Relaxed structures: I-43d Sc4C3(100) on Fm-3m BaSe(100)

2 cells of Sc4C3(100) on 5 of BaSe(100), with [01-1] along [01-3]; the film is strained by +2.7% and +2.7% in the plane and −1.4% along its normal. The learned potential PET-MAD placed the film on the substrate, for up to three pairs of terminations. DFT then relaxed up to 6 Å on each side of the interface, with the rest of the substrate held and the rest of the film rigid, and the same atoms of each slab alone.

The interface (30 Ba, 78 C, 104 Sc and 30 Se atoms), relaxed in r2SCAN+rVV10:
242
Lattice="4.6734 9.3468 0 -9.3468 4.6734 0 0 0 56" pbc="T T F"
Se 0.002 0.005 7.27
Ba -2.334 2.34 7.292
Se -4.672 4.679 7.27
Se 0.002 4.679 7.27
Ba -7.008 7.014 7.292
Ba -2.334 7.014 7.292
Ba 2.339 7.014 7.292
Se -4.672 9.352 7.27
Se 0.002 9.352 7.27
Ba -2.334 11.687 7.292
Ba 0.003 0.005 10.522
Se -2.335 2.343 10.527
Ba -4.67 4.679 10.522
Ba 0.003 4.679 10.522
Se -7.008 7.017 10.527
Se -2.335 7.017 10.527
Se 2.338 7.017 10.527
Ba -4.67 9.352 10.522
Ba 0.003 9.352 10.522
Se -2.335 11.69 10.527
Se 0 0 13.842
Ba -2.337 2.337 13.842
Se -4.673 4.673 13.842
Se 0 4.673 13.842
Ba -7.01 7.01 13.842
Ba -2.337 7.01 13.842
Ba 2.337 7.01 13.842
Se -4.673 9.347 13.842
Se 0 9.347 13.842
Ba -2.337 11.684 13.842
Ba 0 0 17.147
Se -2.337 2.337 17.147
Ba -4.673 4.673 17.147
Ba 0 4.673 17.147
Se -7.01 7.01 17.147
Se -2.337 7.01 17.147
Se 2.337 7.01 17.147
Ba -4.673 9.347 17.147
Ba 0 9.347 17.147
Se -2.337 11.684 17.147
Se -4.714 4.616 20.373
Ba -2.367 6.938 20.352
Ba 2.364 7.026 20.438
Se -4.662 9.328 20.368
Se -0.045 9.3 20.419
Ba -2.37 11.678 20.444
Ba -2.325 2.284 20.532
Ba -7.025 7.026 20.488
Se -9.303 4.686 20.571
Se 0.007 4.661 20.57
Se -2.533 6.8 23.54
Ba -4.833 4.568 23.554
Ba -0.184 9.043 23.597
Ba -4.577 9.482 23.626
Se 2.44 7.216 23.662
Se -2.559 2.278 23.889
Ba -0.054 4.686 23.932
Se -6.946 7.149 23.927
Se -2.233 11.658 24.092
Ba 0.081 0.166 24.215
Sc -3.667 6.59 25.997
Sc 0.14 11.335 25.98
C -4.395 8.657 26.246
Sc 2.263 7.931 26.296
Sc -6.482 8.395 26.433
C -4.588 3.974 26.856
C 2.455 5.902 27.116
C 1.257 10.006 27.223
Sc -4.659 10.833 27.211
Sc -2.126 12.702 27.284
C -4.718 13.299 27.294
Sc -2.396 4.027 27.376
Sc 0.235 5.642 27.39
C 0.129 3.306 27.477
C -2.285 6.32 27.602
Sc -0.672 8.643 27.709
C -1.684 10.611 27.698
Sc -1.327 1.166 27.865
Sc -7.883 6.183 28.078
Sc -3.769 8.269 28.223
C -5.904 7.21 28.52
C 1.434 9.31 28.489
Sc -4.848 5.241 28.901
Sc 0.312 11.415 28.927
Sc 2.286 7.378 29.128
Sc -6.748 9.172 29.16
C -2.469 3.191 29.414
C -6.714 4.108 29.392
C -4.766 10.276 29.404
C 0.399 6.237 29.464
Sc -4.248 13.114 29.637
Sc -0.276 3.513 29.709
Sc -1.861 6.193 29.759
Sc -2.486 10.568 29.754
C 0.112 1.298 30.072
C -2.234 8.342 30.311
Sc -7.062 6.316 30.826
Sc -0.072 8.684 30.8
Sc 2.623 10.301 30.786
Sc -4.406 7.957 30.901
C -4.187 5.728 31.128
C -0.273 10.915 31.134
C 2.893 8.065 31.174
C -7.33 8.544 31.211
Sc -6.115 3.508 31.501
Sc -2.993 3.78 31.499
Sc 0.895 5.845 31.501
Sc -5.33 10.79 31.499
C -1.05 4.814 32.057
C -3.387 11.824 32.057
Sc -0.02 2.87 32.602
Sc -2.085 6.76 32.601
Sc -2.357 9.88 32.602
Sc -4.422 13.771 32.601
C -1.965 1.717 32.936
C -7.145 5.572 32.937
C -0.135 7.909 32.937
C -4.301 8.727 32.936
Sc -4.902 5.816 33.274
Sc 2.108 8.153 33.274
Sc -6.545 8.48 33.274
Sc 0.465 10.817 33.274
C -4.556 3.642 33.826
C 2.454 5.979 33.826
Sc -2.384 3.993 34.373
Sc 0.278 5.632 34.371
Sc -4.72 11.003 34.373
Sc -2.059 12.642 34.371
C 0.53 3.391 34.713
C -2.631 6.236 34.712
C -1.807 10.401 34.713
C -4.968 13.246 34.712
Sc -1.442 1.171 35.046
Sc -7.667 6.117 35.044
Sc -3.779 8.182 35.046
Sc -0.657 8.454 35.044
C -5.724 7.151 35.603
C 1.286 9.487 35.603
Sc -4.694 5.206 36.147
Sc 2.316 7.543 36.147
Sc -6.758 9.097 36.146
Sc 0.252 11.434 36.146
C -2.472 3.235 36.483
C -6.638 4.054 36.481
C 0.372 6.39 36.481
C -4.808 10.245 36.483
Sc -0.228 3.48 36.819
Sc -1.872 6.144 36.819
Sc -2.565 10.49 36.819
Sc -4.208 13.154 36.819
C 0.118 1.306 37.372
C -2.219 8.316 37.372
Sc -7.057 6.33 37.918
Sc -4.395 7.969 37.916
Sc -0.047 8.666 37.918
Sc 2.615 10.305 37.916
C -4.143 5.728 38.258
C 2.867 8.064 38.258
C -7.305 8.573 38.258
C -0.295 10.909 38.258
Sc -6.115 3.508 38.592
Sc -2.993 3.78 38.59
Sc 0.895 5.845 38.592
Sc -5.33 10.79 38.59
C -1.05 4.814 39.148
C -3.387 11.824 39.148
Sc -0.02 2.87 39.693
Sc -2.085 6.76 39.692
Sc -2.357 9.88 39.693
Sc -4.422 13.771 39.692
C -1.965 1.717 40.026
C -7.145 5.572 40.028
C -0.135 7.909 40.028
C -4.301 8.727 40.026
Sc -4.902 5.816 40.364
Sc 2.108 8.153 40.364
Sc -6.545 8.48 40.365
Sc 0.465 10.817 40.365
C -4.556 3.642 40.917
C 2.454 5.979 40.917
Sc -2.384 3.993 41.464
Sc 0.278 5.632 41.462
Sc -4.72 11.003 41.464
Sc -2.059 12.642 41.462
C 0.53 3.391 41.804
C -2.631 6.236 41.803
C -1.807 10.401 41.804
C -4.968 13.246 41.803
Sc -1.442 1.171 42.137
Sc -7.667 6.117 42.135
Sc -3.779 8.182 42.137
Sc -0.657 8.454 42.135
C -5.724 7.151 42.694
C 1.286 9.487 42.694
Sc -4.694 5.206 43.238
Sc 2.316 7.543 43.238
Sc -6.758 9.097 43.237
Sc 0.252 11.434 43.237
C -2.454 3.146 43.519
C -4.791 10.156 43.519
C -6.594 4.037 43.595
C 0.416 6.373 43.595
Sc -0.266 3.507 43.916
Sc -1.853 6.166 43.881
Sc -2.603 10.517 43.916
Sc -4.19 13.176 43.881
C 0.223 1.335 44.599
C -2.114 8.345 44.599
Sc -6.911 6.296 44.966
Sc 0.1 8.632 44.966
Sc -2.012 1.097 45.058
Sc -4.349 8.108 45.058
C -4.048 5.872 45.259
C 2.962 8.209 45.259
C -7.114 8.572 45.432
C -0.103 10.909 45.432
Sc -3.087 3.868 45.601
Sc -5.424 10.878 45.601
Sc -6.16 3.394 45.766
Sc 0.85 5.731 45.766
C -1.109 4.729 45.945
C -3.446 11.739 45.945
Sc 0.321 2.678 46.71
Sc -1.93 6.679 46.674
Sc -2.015 9.688 46.71
Sc -4.267 13.69 46.674
C -6.99 5.396 47.103
C 0.02 7.733 47.103
C -1.827 1.606 47.288
Sc -4.823 6.077 47.275
Sc 2.187 8.414 47.275
C -4.164 8.616 47.288
Sc -6.559 8.789 47.621
Sc 0.451 11.125 47.621
C -4.069 4.033 47.887
C 2.941 6.37 47.887
Sc -1.775 3.664 48.23
C 0.491 4.26 48.241
Sc -4.112 10.675 48.23
C -1.846 11.27 48.241
Sc -6.137 3.933 48.755
Sc 0.873 6.27 48.755

The strained slab of I-43d Sc4C3(100) alone (78 C and 104 Sc atoms), relaxed in r2SCAN+rVV10:
182
Lattice="4.6734 9.3468 0 -9.3468 4.6734 0 0 0 35.84" pbc="T T F"
Sc -7.069 8.966 6.491
Sc -0.127 11.208 6.641
Sc 2.555 8.399 6.957
Sc -4.772 6.388 7.072
C -5.103 8.615 7.074
C -4.742 3.897 7.498
C 2.221 6.315 7.479
Sc -4.823 10.862 7.71
Sc -2.581 4.12 7.783
C 1.256 10.115 7.797
Sc -2.246 12.795 7.917
Sc 0.132 5.736 7.995
C -4.803 13.316 7.979
C -2.514 6.339 8.066
C -1.804 10.524 8.114
C 0.68 3.556 8.174
Sc -0.511 8.684 8.404
Sc -1.18 1.295 8.595
Sc -7.608 6.287 8.554
Sc -3.521 8.386 8.593
C 1.566 9.45 9.077
C -5.668 7.025 9.388
Sc -6.602 9.025 9.441
Sc 0.361 11.464 9.496
Sc -4.771 5.099 9.688
Sc 2.308 7.397 9.672
C -2.466 3.371 9.862
C -4.821 10.423 9.879
C -6.732 4.044 10.009
C 0.274 6.522 10.02
Sc -4.28 13.115 10.221
Sc -0.201 3.574 10.274
Sc -1.945 6.192 10.254
Sc -2.539 10.597 10.281
C 0.066 1.339 10.624
C -2.275 8.389 10.788
Sc -7.088 6.32 11.36
Sc -4.436 7.882 11.372
Sc -0.105 8.633 11.362
Sc 2.595 10.258 11.361
C 2.919 8.062 11.732
C -7.287 8.576 11.668
C -0.22 10.916 11.657
C -4.051 5.705 11.772
Sc -6.118 3.477 12.04
Sc -2.996 3.748 12.039
Sc 0.892 5.813 12.04
Sc -5.333 10.759 12.039
C -1.053 4.782 12.597
C -3.39 11.793 12.597
Sc -0.023 2.838 13.142
Sc -2.088 6.729 13.141
Sc -2.36 9.848 13.142
Sc -4.424 13.739 13.141
C -1.967 1.685 13.475
C -7.148 5.54 13.477
C -0.138 7.877 13.477
C -4.304 8.695 13.475
Sc -4.904 5.785 13.813
Sc 2.106 8.122 13.813
Sc -6.548 8.449 13.814
Sc 0.462 10.785 13.814
C -4.559 3.611 14.366
C 2.452 5.948 14.366
Sc -2.386 3.961 14.913
Sc 0.276 5.6 14.911
Sc -4.723 10.971 14.913
Sc -2.061 12.61 14.911
C 0.527 3.359 15.253
C -2.634 6.204 15.252
C -1.809 10.37 15.253
C -4.971 13.214 15.252
Sc -1.445 1.14 15.586
Sc -7.669 6.085 15.584
Sc -3.781 8.15 15.586
Sc -0.659 8.422 15.584
C -5.727 7.119 16.143
C 1.284 9.456 16.143
Sc -4.696 5.175 16.687
Sc 2.314 7.511 16.687
Sc -6.761 9.065 16.686
Sc 0.249 11.402 16.686
C -2.474 3.203 17.023
C -6.641 4.022 17.021
C 0.369 6.359 17.021
C -4.811 10.214 17.023
Sc -0.231 3.448 17.359
Sc -1.874 6.112 17.359
Sc -2.568 10.458 17.359
Sc -4.211 13.122 17.359
C 0.115 1.274 17.911
C -2.222 8.284 17.911
Sc -7.06 6.298 18.458
Sc -4.398 7.937 18.456
Sc -0.05 8.635 18.458
Sc 2.612 10.274 18.456
C -4.146 5.696 18.798
C 2.864 8.033 18.798
C -7.308 8.541 18.797
C -0.297 10.878 18.797
Sc -6.118 3.477 19.131
Sc -2.996 3.748 19.13
Sc 0.892 5.813 19.131
Sc -5.333 10.759 19.13
C -1.053 4.782 19.688
C -3.39 11.793 19.688
Sc -0.023 2.838 20.233
Sc -2.088 6.729 20.232
Sc -2.36 9.848 20.233
Sc -4.424 13.739 20.232
C -1.967 1.685 20.566
C -7.148 5.54 20.568
C -0.138 7.877 20.568
C -4.304 8.695 20.566
Sc -4.904 5.785 20.904
Sc 2.106 8.122 20.904
Sc -6.548 8.449 20.905
Sc 0.462 10.785 20.905
C -4.559 3.611 21.457
C 2.452 5.948 21.457
Sc -2.386 3.961 22.003
Sc 0.276 5.6 22.002
Sc -4.723 10.971 22.003
Sc -2.061 12.61 22.002
C 0.527 3.359 22.344
C -2.634 6.204 22.343
C -1.809 10.37 22.344
C -4.971 13.214 22.343
Sc -1.445 1.14 22.677
Sc -7.669 6.085 22.675
Sc -3.781 8.15 22.677
Sc -0.659 8.422 22.675
C -5.727 7.119 23.234
C 1.284 9.456 23.234
Sc -4.696 5.175 23.778
Sc 2.314 7.511 23.778
Sc -6.761 9.065 23.777
Sc 0.249 11.402 23.777
C -2.457 3.114 24.059
C -6.597 4.005 24.134
C 0.414 6.342 24.134
C -4.794 10.124 24.059
Sc -1.856 6.134 24.421
Sc -4.193 13.144 24.421
Sc -0.269 3.475 24.456
Sc -2.605 10.485 24.456
C 0.22 1.303 25.139
C -2.116 8.313 25.139
Sc -6.913 6.264 25.506
Sc 0.097 8.601 25.506
Sc -2.015 1.066 25.598
Sc -4.352 8.076 25.598
C -4.051 5.841 25.798
C 2.959 8.178 25.798
C -7.116 8.54 25.972
C -0.106 10.877 25.972
Sc -3.09 3.836 26.141
Sc -5.427 10.846 26.141
Sc -6.162 3.362 26.306
Sc 0.848 5.699 26.306
C -1.112 4.697 26.484
C -3.449 11.707 26.484
Sc 0.319 2.646 27.249
Sc -1.933 6.648 27.214
Sc -2.018 9.656 27.249
Sc -4.269 13.658 27.214
C -6.992 5.364 27.643
C 0.018 7.701 27.643
C -1.83 1.574 27.828
Sc -4.826 6.046 27.815
Sc 2.184 8.383 27.815
C -4.167 8.585 27.828
Sc -6.562 8.757 28.161
Sc 0.448 11.094 28.161
C -4.072 4.002 28.427
C 2.938 6.338 28.427
Sc -1.778 3.633 28.77
C 0.488 4.228 28.781
Sc -4.115 10.643 28.77
C -1.849 11.238 28.781
Sc -6.14 3.902 29.295
Sc 0.87 6.239 29.295
